Relaxed crystal structures

V2Si4O11 (P-1), relaxed in HSE06:
{"group": "P-1", "cell": {"a": 7.016, "b": 7.379, "c": 8.433, "alpha": 99.44, "beta": 103.33, "gamma": 104.84}, "sites": [["V", "2i", 0.1619, 0.3479, 0.1086], ["V", "2i", 0.3563, 0.6189, 0.8868], ["Si", "2i", 0.014, 0.2081, 0.7217], ["Si", "2i", 0.2749, 0.6179, 0.4757], ["Si", "2i", 0.2804, 0.9712, 0.112], ["Si", "2i", 0.4419, 0.2296, 0.7071], ["O", "2i", 0.1055, 0.3983, 0.8817], ["O", "2i", 0.1417, 0.7645, 0.436], ["O", "2i", 0.0967, 0.9644, 0.2005], ["O", "2i", 0.1921, 0.7879, 0.9506], ["O", "2i", 0.1699, 0.4263, 0.3249], ["O", "2i", 0.1981, 0.1536, 0.6667], ["O", "2i", 0.2901, 0.581, 0.6581], ["O", "2i", 0.3409, 0.1882, 0.0798], ["O", "2i", 0.4514, 0.5763, 0.1329], ["O", "2i", 0.5014, 0.724, 0.4583], ["O", "2i", 0.4773, 0.9429, 0.2356]]}

FeSiO3 (C2/c), relaxed in HSE06:
{"group": "C2/c", "cell": {"a": 9.773, "b": 9.222, "c": 5.324, "beta": 109.85}, "sites": [["Fe", "4e", 0, 0.0987, 0.25], ["Fe", "4e", 0, 0.7511, 0.25], ["Si", "8f", 0.199, 0.4152, 0.2307], ["O", "8f", 0.1195, 0.2621, 0.1304], ["O", "8f", 0.1243, 0.0854, 0.6601], ["O", "8f", 0.1452, 0.478, 0.4686]]}

Co2SiO4 (Fd-3m), relaxed in HSE06:
{"group": "Fd-3m", "origin": 2, "cell": {"a": 8.138}, "sites": [["Co", "16c", 0, 0, 0], ["Si", "8b", 0.375, 0.375, 0.375], ["O", "32e", 0.2577, 0.2577, 0.2577]]}
